Relaxed structures from a DFT study of interstitial Na in HfZrO4 (P21)

They can include metastable forms and reference structures, such as a clean host or a free molecule. Learned potentials proposed many of the starting structures, and made any amorphous part.

A periodic cell (Hf16NaO64Zr16, charge +1), relaxed in r2SCAN:
97
Lattice="-0.0046 0 10.5321 10.0993 0 5.2652 -0.0023 10.1551 5.266" pbc="T T T"
O 2.21 0.79 1.852
Zr 1.188 2.565 2.467
Zr 3.862 0.031 2.799
O 2.862 3.256 3.401
O 0.178 1.264 3.856
O 5.214 1.265 3.879
O 0.183 6.33 3.875
O 0.169 3.797 4.074
O 2.825 0.739 4.558
O 7.887 0.745 4.565
O 2.822 5.839 4.633
Hf 3.836 2.501 5.159
Hf 6.232 0.002 5.445
Hf 1.126 5.072 5.455
O 2.187 3.298 6
O 7.248 3.259 6.024
O 2.19 8.356 6.004
O 4.849 1.244 6.469
O 9.884 1.261 6.491
O 4.822 6.33 6.495
O 4.876 3.78 6.777
O 2.154 0.728 7.175
O 7.203 0.715 7.199
O 2.121 5.77 7.186
O 7.185 5.783 7.244
Zr 1.147 2.534 7.742
Zr 6.224 2.512 7.787
Zr 1.201 7.584 7.785
Zr 6.203 7.608 7.775
Zr 3.824 5.058 8.035
Zr 8.899 5.081 8.095
O 2.84 3.219 8.627
O 7.928 8.306 8.632
O 2.871 8.411 8.617
O 7.872 3.296 8.682
O 5.171 1.222 9.099
O 0.166 1.254 9.147
O 5.149 6.318 9.142
O 0.082 6.351 9.135
O 0.151 3.802 9.343
O 5.254 8.891 9.33
O 0.174 8.873 9.359
O 5.095 3.789 9.517
O 2.615 6.013 9.71
O 2.801 0.6 9.78
O 7.87 0.759 9.825
O 7.904 5.834 9.86
Hf 3.758 2.28 10.331
Hf 3.866 7.675 10.341
Hf 8.931 2.523 10.375
Hf 8.924 7.62 10.387
Hf 0.993 5.116 10.682
Hf 1.153 10.145 10.708
Hf 6.316 5.023 10.752
Na 3.634 4.825 10.945
O 2.184 3.277 11.193
O 7.284 3.274 11.286
O 2.217 8.396 11.274
O 7.266 8.38 11.264
O 4.877 1.26 11.726
O 9.887 1.254 11.736
O 9.882 6.344 11.747
O 4.855 6.359 11.72
O 9.894 3.802 11.948
O 4.87 8.873 11.914
O 9.928 8.874 11.973
O 4.971 3.849 12.168
O 2.174 5.721 12.419
O 7.211 0.683 12.46
O 7.204 5.812 12.479
Zr 1.194 7.584 13.006
Zr 6.21 7.618 13.005
Zr 6.239 2.516 13.065
Zr 8.877 5.073 13.341
Zr 3.837 10.092 13.269
Zr 8.905 10.148 13.343
Zr 3.877 5.086 13.547
O 7.904 3.264 13.931
O 2.908 8.243 13.873
O 7.903 8.335 13.909
O 5.258 6.35 14.466
O 0.189 8.864 14.614
O 5.23 8.879 14.599
O 5.189 3.798 14.752
O 7.881 5.8 15.145
Hf 8.878 7.628 15.641
Hf 8.895 2.519 15.653
Hf 3.872 7.642 15.675
Hf 6.229 5.063 16.034
Hf 1.108 10.118 16.003
Hf 6.229 10.126 15.978
O 7.22 8.347 16.532
O 9.854 6.36 17.028
O 9.888 3.811 17.213
O 4.848 8.881 17.215
O 9.918 8.87 17.218
Zr 8.908 10.131 18.601

A periodic cell (Hf16NaO64Zr16, charge -1), relaxed in r2SCAN:
97
Lattice="-0.0046 0 10.5321 10.0993 0 5.2652 -0.0023 10.1551 5.266" pbc="T T T"
O 1.971 0.015 1.948
Zr 1.732 1.957 2.542
Zr 3.897 0.013 2.729
O 2.919 3.432 3.417
O 0.162 6.344 3.753
O 0.16 1.299 3.89
O 5.29 1.295 3.91
O 2.708 0.915 4.434
O 2.821 5.8 4.504
O 7.934 0.723 4.589
Hf 3.893 2.592 5.061
Hf 6.216 0.014 5.41
Hf 1.121 0.065 5.418
Hf 1.164 5.103 5.554
O 2.071 8.131 5.798
O 2.216 3.305 6.009
O 7.243 3.284 5.98
O 4.815 1.272 6.447
O 4.823 6.334 6.438
O 10.013 1.276 6.473
O 4.863 3.812 6.651
O 2.144 0.718 7.17
O 7.206 0.715 7.167
O 2.143 5.788 7.236
O 7.162 5.81 7.184
Zr 6.186 2.532 7.717
Zr 6.184 7.648 7.706
Zr 1.204 7.717 7.681
Zr 1.197 2.548 7.768
Zr 3.857 0.012 8.045
Zr 8.945 0.052 8.021
Zr 8.787 5.021 8.059
Zr 3.868 5.088 8.067
O 7.87 3.235 8.622
O 2.949 8.205 8.587
O 7.901 8.344 8.575
O 2.897 3.236 8.651
O 0.18 1.269 9.134
O 5.208 1.264 9.097
O 5.231 6.349 9.105
O 0.199 6.368 9.087
O 5.242 3.809 9.337
O 0.211 8.92 9.275
O 5.236 8.903 9.318
O 0.22 3.804 9.351
O 10.091 3.923 9.558
O 7.898 0.732 9.8
O 2.88 5.766 9.826
O 7.848 5.85 9.821
O 2.832 0.711 9.889
Hf 3.851 7.611 10.347
Hf 8.902 7.601 10.304
Hf 3.865 2.528 10.412
Hf 8.905 2.542 10.389
Hf 1.152 5.097 10.632
Hf 6.217 5.079 10.69
O 7.223 8.339 11.193
O 2.205 8.47 11.17
O 2.197 3.215 11.335
O 7.265 3.317 11.264
O 4.946 1.243 11.661
O 4.912 6.373 11.703
O 9.864 6.352 11.717
O 9.882 1.307 11.759
O 9.804 8.873 11.826
O 4.871 3.808 11.942
O 4.86 8.905 11.914
O 9.95 3.817 12.049
O 2.322 5.976 12.307
O 7.202 0.696 12.438
O 7.199 5.784 12.473
Zr 1.167 7.684 12.916
Zr 6.241 2.538 13.01
Zr 6.26 7.666 12.958
Zr 8.885 0.039 13.331
Zr 8.9 5.089 13.335
Zr 3.982 5.153 13.308
Na 1.277 4.607 13.376
O 7.955 8.35 13.849
O 2.884 8.353 13.834
O 7.952 3.234 13.91
O 5.265 6.382 14.4
O 0.158 8.871 14.497
O 5.244 8.893 14.536
O 5.289 3.843 14.577
O 7.918 5.828 15.115
Hf 3.852 7.603 15.585
Hf 8.942 7.644 15.591
Hf 8.981 2.569 15.704
Hf 1.104 10.063 15.877
Hf 6.234 10.126 15.906
Hf 6.234 5.088 15.964
O 7.239 8.331 16.469
O 9.984 6.422 16.926
O 9.824 3.932 17.147
O 4.832 8.862 17.103
O 9.879 8.939 17.137

A periodic cell (Hf16NaO64Zr16, atomic moments summing to 0.7 μB), relaxed in r2SCAN:
97
Lattice="-0.0046 0 10.5321 10.0993 0 5.2652 -0.0023 10.1551 5.266" pbc="T T T"
O 2.082 0.194 1.864
Zr 1.596 2.014 2.543
O 2.958 3.375 3.359
O 0.176 6.335 3.781
O 0.122 1.268 3.867
O 5.242 1.3 3.893
O 0.038 3.872 4.269
O 2.671 0.935 4.386
O 2.819 5.779 4.497
O 7.913 0.742 4.579
Hf 3.883 2.608 5.072
Hf 1.118 0.046 5.42
Hf 6.214 0.015 5.413
Hf 1.147 5.099 5.559
O 2.096 8.168 5.839
O 2.211 3.309 5.997
O 7.271 3.304 5.993
O 4.814 1.275 6.435
O 4.83 6.338 6.437
O 9.995 1.248 6.459
O 4.869 3.813 6.647
O 2.152 0.727 7.138
O 7.193 0.717 7.166
O 2.147 5.795 7.225
O 7.178 5.811 7.186
Zr 6.195 2.538 7.716
Zr 6.204 7.639 7.707
Zr 1.182 7.68 7.702
Zr 1.192 2.539 7.76
Zr 3.854 0.013 8.04
Zr 8.904 0.013 8.024
Zr 3.92 10.142 8.041
Zr 8.813 5.015 8.051
Zr 3.873 5.095 8.057
O 7.874 3.239 8.626
O 2.888 3.256 8.629
O 2.916 8.259 8.599
O 7.899 8.347 8.588
O 0.169 1.259 9.119
O 5.213 1.269 9.105
O 0.201 6.35 9.104
O 5.231 6.356 9.102
O 5.243 3.817 9.32
O 0.201 8.904 9.286
O 5.223 8.904 9.322
O 0.21 3.795 9.366
O 2.823 0.74 9.822
O 7.872 0.72 9.807
O 2.875 5.777 9.812
O 7.87 5.843 9.819
Hf 8.906 7.603 10.318
Hf 3.872 2.545 10.364
Hf 8.896 2.531 10.379
Hf 3.84 7.595 10.357
Hf 1.165 5.074 10.646
Hf 6.231 5.078 10.682
O 7.241 8.361 11.206
O 2.204 8.47 11.179
O 2.222 3.219 11.315
O 7.262 3.303 11.261
O 4.858 1.264 11.7
O 9.874 1.292 11.743
O 4.925 6.372 11.697
O 9.858 6.351 11.734
O 4.89 3.815 11.925
O 4.861 8.897 11.915
O 9.851 8.871 11.856
O 9.944 3.812 12.044
O 2.349 5.992 12.297
O 7.171 0.699 12.445
O 7.199 5.777 12.47
Zr 1.169 7.678 12.924
Zr 6.25 2.547 13.011
Zr 6.254 7.66 12.962
Zr 8.874 0.031 13.323
Zr 4.01 5.144 13.293
Zr 8.897 5.082 13.344
Na 1.34 4.66 13.428
O 2.87 8.361 13.848
O 7.949 3.231 13.909
O 7.957 8.324 13.852
O 5.263 6.382 14.393
O 0.151 8.866 14.51
O 5.294 3.846 14.582
O 5.232 8.894 14.553
O 7.918 5.822 15.118
Hf 3.844 7.595 15.587
Hf 8.936 7.629 15.608
Hf 8.977 2.557 15.701
Hf 1.126 10.072 15.86
Hf 6.2 10.141 15.928
Hf 6.238 5.09 15.965
O 7.235 8.342 16.469
O 9.971 6.383 16.951
O 4.834 8.868 17.139
O 9.879 8.921 17.147
O 9.914 3.867 17.215

A periodic cell (Hf16NaO64Zr16, charge +1), relaxed in r2SCAN:
97
Lattice="-0.0046 0 10.5321 10.0993 0 5.2652 -0.0023 10.1551 5.266" pbc="T T T"
O 2.11 0.76 1.929
Zr 1.143 2.584 2.469
O 2.841 3.289 3.357
O 5.184 1.301 3.814
O 0.169 1.296 3.856
O 0.153 6.371 3.874
O 0.149 3.831 4.079
O 7.841 0.711 4.52
O 2.823 0.775 4.571
O 2.808 5.86 4.564
Hf 3.863 2.551 5.077
Hf 1.175 0.015 5.428
Hf 1.14 5.098 5.432
Hf 6.18 0.012 5.627
O 7.2 3.248 5.945
O 2.201 3.321 5.976
O 2.24 8.439 6.026
O 4.858 6.339 6.439
O 4.798 1.297 6.504
O 9.865 1.284 6.455
O 4.842 3.826 6.654
O 7.203 5.691 7.135
O 2.137 0.72 7.21
O 7.203 0.76 7.23
O 2.127 5.819 7.173
Zr 1.187 2.588 7.719
Zr 6.288 7.408 7.73
Zr 1.135 7.63 7.736
Zr 6.199 2.596 7.755
Zr 3.822 0.023 8.109
Zr 8.927 0.028 8.064
Zr 3.808 5.073 8.054
Zr 8.935 5.081 8.078
Zr 3.728 10.133 8.072
O 2.881 3.252 8.624
O 7.916 3.28 8.623
O 2.826 8.333 8.643
O 7.912 8.382 8.569
O 0.188 1.309 9.139
O 5.226 1.281 9.134
O 5.155 6.343 9.113
O 0.149 6.36 9.122
O 0.156 3.822 9.328
O 5.221 3.827 9.329
O 0.181 8.907 9.333
O 5.144 8.908 9.516
O 7.798 5.941 9.747
O 7.896 0.76 9.794
O 2.799 5.82 9.823
O 2.834 0.762 9.867
Hf 8.886 7.669 10.344
Hf 8.874 2.536 10.384
Hf 3.862 2.551 10.384
Hf 3.827 7.611 10.398
Hf 1.151 0.028 10.711
Hf 6.234 0.015 10.661
Hf 1.131 5.081 10.688
Hf 6.183 5.127 10.684
O 2.172 3.295 11.234
O 7.232 3.391 11.21
O 2.198 8.398 11.269
O 7.249 8.394 11.286
O 4.886 1.267 11.723
O 9.963 1.307 11.71
O 4.826 6.373 11.736
O 9.858 6.373 11.71
O 4.819 3.841 11.915
O 9.895 3.827 11.938
O 9.914 8.904 11.924
O 4.881 8.903 12.068
O 7.409 0.944 12.294
O 2.119 5.805 12.445
O 7.179 5.801 12.437
Zr 6.207 2.636 12.955
Zr 1.175 7.627 13.009
Zr 6.231 7.609 13.055
Zr 9.059 0.07 13.287
Zr 3.814 5.108 13.328
Zr 8.89 5.101 13.322
O 7.895 3.299 13.891
O 2.857 8.333 13.915
O 7.921 8.364 13.894
O 5.186 6.35 14.39
O 5.206 3.824 14.564
O 0.185 8.919 14.594
O 5.204 8.889 14.683
O 7.851 5.863 15.073
Hf 8.869 2.535 15.617
Hf 8.908 7.637 15.628
Hf 3.848 7.62 15.66
Hf 6.194 5.052 15.911
O 7.264 8.378 16.518
O 9.868 6.362 17.001
O 9.872 3.819 17.193
O 9.926 8.906 17.198
O 4.976 8.902 17.364
Na 6.425 9.941 18.834

A periodic cell (Hf32NaO128Zr32, charge +1), relaxed in r2SCAN:
193
Lattice="10.1016 -10.1551 -0.0009 -10.1016 -10.1551 0.0009 -10.097 0 -10.5312" pbc="T T T"
Hf -9.088 -15.178 -10.391
Hf -13.958 -10.171 -10.35
Hf -13.984 -15.226 -10.34
Hf -19.073 -10.167 -10.336
Hf -8.917 -10.151 -10.348
Hf -3.868 -10.134 -10.344
Hf -13.854 -5.115 -10.313
Hf -8.927 -5.072 -10.348
Na -6.44 -15.471 -10.159
O -7.883 -17.043 -9.868
O -12.96 -11.95 -9.814
O -7.882 -11.921 -9.803
O -2.836 -11.934 -9.82
O -12.907 -6.876 -9.795
O -7.9 -6.867 -9.816
O -2.848 -6.877 -9.816
O -7.904 -1.792 -9.819
O -10.322 -13.936 -9.313
O -5.223 -13.938 -9.35
O -15.323 -8.891 -9.331
O -10.29 -8.881 -9.324
O -5.243 -8.87 -9.316
O -0.198 -8.871 -9.311
O -10.291 -3.793 -9.321
O -5.25 -3.797 -9.313
O -10.285 -16.481 -9.128
O -15.336 -11.42 -9.114
O -10.271 -11.424 -9.112
O -5.226 -11.4 -9.132
O -0.176 -11.41 -9.117
O -10.276 -6.338 -9.112
O -5.231 -6.337 -9.104
O -5.12 -16.471 -8.934
O -7.897 -14.568 -8.653
O -7.907 -19.559 -8.642
O -13 -14.525 -8.584
O -2.859 -14.494 -8.591
O -12.979 -9.462 -8.602
O -7.939 -9.437 -8.595
O -2.887 -9.436 -8.597
O -7.945 -4.366 -8.595
Zr -8.907 -17.742 -8.064
Zr -8.891 -12.692 -8.057
Zr -3.86 -12.667 -8.073
Zr -8.913 -7.604 -8.051
Zr -3.87 -7.6 -8.05
Zr -8.911 -2.531 -8.051
Zr -13.976 -12.685 -8.042
Zr -13.946 -7.632 -8.001
Zr -11.301 -15.221 -7.703
Zr -16.334 -10.151 -7.718
Zr -11.272 -10.155 -7.724
Zr -6.231 -10.14 -7.73
Zr -1.182 -10.139 -7.714
Zr -11.265 -5.061 -7.707
Zr -6.234 -5.065 -7.716
Zr -6.206 -15.22 -7.547
O -12.257 -11.988 -7.174
O -7.189 -12.003 -7.176
O -2.158 -11.98 -7.173
O -12.262 -6.882 -7.153
O -7.204 -6.91 -7.177
O -2.158 -6.901 -7.169
O -7.208 -1.822 -7.175
O -7.217 -17.048 -7.141
O -9.908 -13.964 -6.664
O -14.982 -8.888 -6.651
O -9.921 -8.883 -6.656
O -4.867 -8.88 -6.666
O 0.197 -8.875 -6.67
O -9.914 -3.8 -6.656
O -4.865 -3.806 -6.653
O -4.834 -13.948 -6.619
O -9.909 -16.496 -6.455
O -14.955 -11.422 -6.452
O -9.89 -11.425 -6.459
O -4.846 -11.41 -6.463
O -9.9 -6.345 -6.456
O -4.875 -16.504 -6.352
O 0.196 -11.417 -6.449
O -4.858 -6.343 -6.438
O -12.312 -9.401 -5.963
O -7.25 -9.417 -5.962
O -2.19 -9.405 -5.959
O 2.846 -9.424 -5.961
O -7.256 -4.326 -5.965
O -7.261 -14.462 -5.918
O -2.188 -14.492 -5.937
O -2.194 -4.337 -5.943
Hf -6.24 -17.791 -5.385
Hf -11.271 -12.683 -5.43
Hf -6.205 -12.661 -5.406
Hf -1.17 -12.687 -5.415
Hf -11.274 -7.611 -5.421
Hf -6.228 -7.622 -5.428
Hf -1.165 -7.615 -5.425
Hf -6.227 -2.535 -5.423
Hf -8.95 -15.235 -5.073
Hf -3.861 -15.226 -5.051
Hf -13.968 -10.164 -5.078
Hf -8.933 -10.15 -5.091
Hf 1.175 -10.16 -5.079
Hf -3.859 -10.147 -5.101
Hf -8.936 -5.066 -5.101
Hf -3.868 -5.082 -5.083
O -7.89 -6.862 -4.555
O -2.847 -1.804 -4.551
O -2.833 -17.016 -4.527
O 2.204 -11.954 -4.544
O -7.88 -11.93 -4.545
O -2.838 -11.942 -4.54
O -2.844 -6.881 -4.547
O 2.197 -6.86 -4.545
O -0.2 -13.96 -4.057
O -10.301 -8.882 -4.058
O -5.24 -8.892 -4.075
O -0.194 -8.884 -4.058
O 4.87 -8.885 -4.053
O -5.252 -3.815 -4.068
O -0.204 -3.803 -4.058
O -5.257 -13.955 -4.041
O -0.18 -16.498 -3.861
O -10.279 -11.422 -3.86
O -5.213 -11.428 -3.871
O 4.873 -11.426 -3.85
O -5.231 -16.503 -3.808
O -0.162 -11.429 -3.829
O -5.215 -6.354 -3.827
O -0.189 -6.343 -3.849
O 2.155 -14.517 -3.377
O -2.89 -19.606 -3.33
O -7.964 -14.533 -3.324
O -2.91 -14.512 -3.313
O -7.944 -9.437 -3.346
O -2.887 -9.432 -3.339
O 2.174 -9.413 -3.35
O -2.902 -4.376 -3.321
Zr -3.87 -17.761 -2.773
Zr -8.921 -12.691 -2.788
Zr -3.873 -12.685 -2.77
Zr 1.208 -12.701 -2.759
Zr -8.931 -7.607 -2.803
Zr -3.857 -7.62 -2.78
Zr 1.189 -7.602 -2.785
Zr -3.871 -2.54 -2.781
Zr -1.213 -15.231 -2.479
Zr -11.285 -10.15 -2.465
Zr -6.247 -10.199 -2.524
Zr -1.174 -10.147 -2.465
Zr 3.876 -10.114 -2.466
Zr -6.252 -5.074 -2.525
Zr -1.179 -5.062 -2.463
Zr -6.241 -15.218 -2.447
O -2.165 -17.067 -1.905
O -7.195 -12.027 -1.934
O -2.175 -11.961 -1.901
O 2.89 -11.892 -1.92
O -7.229 -6.912 -1.921
O -2.196 -6.871 -1.882
O 2.889 -6.904 -1.903
O -2.156 -1.837 -1.916
O -4.875 -13.959 -1.38
O 0.089 -13.95 -1.41
O -9.916 -8.882 -1.389
O -4.898 -8.918 -1.438
O 0.181 -8.883 -1.398
O 5.239 -8.873 -1.381
O -4.945 -3.819 -1.408
O 0.18 -3.802 -1.394
O -4.861 -16.491 -1.171
O 0.168 -16.492 -1.2
O -9.907 -11.421 -1.191
O -4.861 -11.426 -1.194
O 0.194 -11.421 -1.176
O 5.268 -11.406 -1.2
O 0.188 -6.34 -1.191
O -4.953 -6.351 -1.071
O 2.624 -14.282 -0.845
O -2.221 -14.489 -0.68
O -7.274 -9.51 -0.74
O -2.211 -9.399 -0.701
O 2.852 -9.398 -0.688
O 7.908 -9.417 -0.692
O -2.191 -4.312 -0.695
O 2.847 -4.336 -0.678
Hf -1.192 -17.78 -0.16
Hf -6.23 -12.689 -0.153
Hf -1.202 -12.668 -0.167
Hf 3.88 -12.612 -0.193
Hf -6.287 -7.838 -0.207
Hf -1.153 -7.62 -0.16
Hf -1.168 -2.524 -0.16
Hf 3.874 -7.605 -0.149

A periodic cell (Hf32NaO128Zr32, charge -1), relaxed in r2SCAN:
193
Lattice="10.1016 -10.1551 -0.0009 -10.1016 -10.1551 0.0009 -10.097 0 -10.5312" pbc="T T T"
Hf -13.972 -15.234 -10.374
Hf -8.942 -15.222 -10.422
Hf -19.082 -10.248 -10.437
Hf -13.949 -10.178 -10.399
Hf -8.927 -10.12 -10.368
Hf -3.865 -10.149 -10.375
Hf -13.961 -5.082 -10.359
Hf -8.912 -5.047 -10.345
O -8.004 -2.027 -9.99
O -2.878 -11.967 -9.858
O -7.88 -11.872 -9.854
O -12.937 -11.969 -9.839
O -12.932 -6.864 -9.813
O -7.893 -6.875 -9.829
O -2.86 -6.881 -9.829
O -7.898 -17.08 -9.715
O -10.203 -13.899 -9.383
O -15.242 -8.906 -9.388
O -10.18 -19.036 -9.326
O -5.178 -13.938 -9.35
O -10.293 -8.857 -9.32
O -5.244 -8.882 -9.341
O -10.304 -3.804 -9.328
O -5.248 -3.813 -9.344
O -10.383 -16.376 -9.196
O -15.342 -11.445 -9.21
O -0.283 -11.44 -9.209
O -5.217 -16.495 -9.106
O -10.285 -11.383 -9.147
O -5.23 -11.411 -9.122
O -10.268 -6.33 -9.111
O -5.237 -6.338 -9.132
O -7.764 -14.347 -8.741
O -13.024 -14.502 -8.62
O -2.878 -14.518 -8.591
O -12.978 -9.468 -8.607
O -7.943 -9.429 -8.611
O -2.874 -9.442 -8.622
O -7.954 -4.393 -8.584
O -18.239 -10.152 -8.55
Zr -13.993 -12.664 -8.073
Zr -8.912 -12.631 -8.1
Zr -3.831 -12.649 -8.077
Zr -13.953 -7.622 -8.054
Zr -8.909 -7.588 -8.061
Zr -3.895 -7.616 -8.078
Zr -8.88 -2.454 -8.11
Zr -8.371 -18.351 -7.97
Zr -16.295 -10.148 -7.792
Zr -1.144 -10.107 -7.752
Na -8.827 -15.726 -7.697
Zr -11.416 -15.277 -7.721
Zr -6.107 -15.15 -7.731
Zr -11.279 -10.128 -7.725
Zr -6.237 -10.139 -7.736
Zr -6.24 -5.051 -7.728
Zr -11.254 -5.041 -7.736
O -12.265 -11.97 -7.205
O -7.204 -11.951 -7.187
O -2.135 -11.964 -7.201
O -12.237 -6.912 -7.19
O -7.196 -6.913 -7.187
O -2.216 -6.92 -7.17
O -7.135 -1.958 -7.2
O -7.18 -16.87 -7.088
O -9.933 -13.967 -6.757
O -9.905 -8.867 -6.66
O -4.875 -8.877 -6.673
O -9.888 -3.768 -6.681
O -4.861 -3.797 -6.673
O -4.832 -13.917 -6.648
O -14.92 -8.852 -6.611
O 0.169 -8.866 -6.621
O -4.79 -16.458 -6.469
O -14.936 -11.402 -6.464
O -9.899 -11.411 -6.477
O -4.851 -11.404 -6.47
O 0.217 -11.395 -6.497
O -9.892 -6.324 -6.459
O -4.857 -6.336 -6.456
O -0.006 -6.24 -6.229
O 2.724 -9.254 -6.086
O -2.172 -14.476 -5.96
O -7.297 -14.448 -5.993
O -12.284 -9.408 -5.951
O -7.252 -9.406 -5.955
O -2.208 -9.422 -5.982
O -2.253 -4.284 -5.964
O -7.219 -4.378 -5.934
Hf -6.182 -17.719 -5.453
Hf -11.287 -12.687 -5.469
Hf -1.147 -12.67 -5.46
Hf -6.239 -12.67 -5.44
Hf -11.264 -7.599 -5.441
Hf -6.224 -7.605 -5.433
Hf -1.198 -7.624 -5.396
Hf -6.218 -2.538 -5.447
Hf -3.841 -15.206 -5.084
Hf -13.984 -10.134 -5.099
Hf -8.936 -10.142 -5.097
Hf -3.878 -10.147 -5.106
Hf 1.141 -10.115 -5.096
Hf -8.921 -5.059 -5.099
Hf -3.894 -5.065 -5.083
Hf -8.931 -15.229 -4.977
O -2.847 -11.952 -4.578
O -7.911 -11.939 -4.569
O 2.212 -11.917 -4.59
O -7.896 -6.874 -4.55
O -2.837 -1.785 -4.566
O -2.822 -17.009 -4.548
O -2.846 -6.841 -4.532
O 2.234 -6.839 -4.513
O -5.245 -13.947 -4.075
O -0.188 -13.94 -4.079
O -10.296 -8.866 -4.063
O -5.243 -8.873 -4.07
O 4.832 -8.873 -4.061
O -5.245 -3.801 -4.06
O -0.208 -3.79 -4.07
O -0.203 -8.863 -4.028
O -5.2 -16.487 -3.869
O -0.171 -16.484 -3.863
O -10.294 -11.404 -3.882
O -5.242 -11.405 -3.876
O -0.183 -11.404 -3.885
O 4.877 -11.41 -3.866
O -5.237 -6.346 -3.848
O -0.137 -6.341 -3.728
O 2.164 -9.447 -3.366
O -2.905 -19.584 -3.34
O -7.931 -14.485 -3.307
O -2.886 -14.511 -3.334
O 2.164 -14.51 -3.347
O -7.95 -9.45 -3.323
O -2.889 -9.437 -3.349
O -2.893 -4.361 -3.33
Zr -3.845 -17.751 -2.785
Zr -8.933 -12.661 -2.807
Zr -3.865 -12.661 -2.816
Zr 1.196 -12.668 -2.823
Zr -8.915 -7.603 -2.795
Zr -3.878 -7.603 -2.779
Zr 1.21 -7.613 -2.751
Zr -3.872 -2.523 -2.801
Zr -6.216 -15.224 -2.473
Zr -1.186 -15.228 -2.475
Zr -11.303 -10.126 -2.475
Zr -6.233 -10.14 -2.463
Zr -1.181 -10.134 -2.466
Zr 3.875 -10.136 -2.472
Zr -6.232 -5.071 -2.459
Zr -1.193 -5.072 -2.445
O -2.14 -17.055 -1.896
O -7.207 -11.975 -1.948
O -2.153 -11.973 -1.932
O 2.899 -11.988 -1.933
O -7.215 -6.921 -1.879
O -2.167 -6.903 -1.898
O 2.92 -6.902 -1.919
O -2.18 -1.816 -1.922
O -4.856 -13.958 -1.418
O 0.187 -13.964 -1.434
O -9.926 -8.885 -1.408
O -4.884 -8.886 -1.419
O 0.183 -8.879 -1.389
O 5.244 -8.878 -1.403
O -4.869 -3.803 -1.409
O 0.183 -3.805 -1.408
O -9.941 -11.44 -1.267
O -4.841 -16.494 -1.207
O 0.227 -16.504 -1.219
O -4.843 -11.423 -1.245
O 0.207 -11.413 -1.217
O 5.227 -11.414 -1.195
O -4.856 -6.345 -1.178
O 0.202 -6.339 -1.145
O -2.189 -14.486 -0.693
O 2.852 -14.492 -0.734
O -2.19 -9.402 -0.707
O 2.84 -9.379 -0.725
O 7.918 -9.415 -0.684
O 2.89 -4.394 -0.706
O -2.201 -4.342 -0.687
O -7.255 -9.445 -0.611
Hf -6.221 -12.719 -0.198
Hf -1.158 -12.686 -0.179
Hf 3.868 -12.695 -0.16
Hf 3.88 -7.6 -0.168
Hf -1.189 -2.546 -0.172
Hf -1.111 -17.742 -0.096
Hf -6.232 -7.624 -0.11
Hf -1.166 -7.595 -0.15
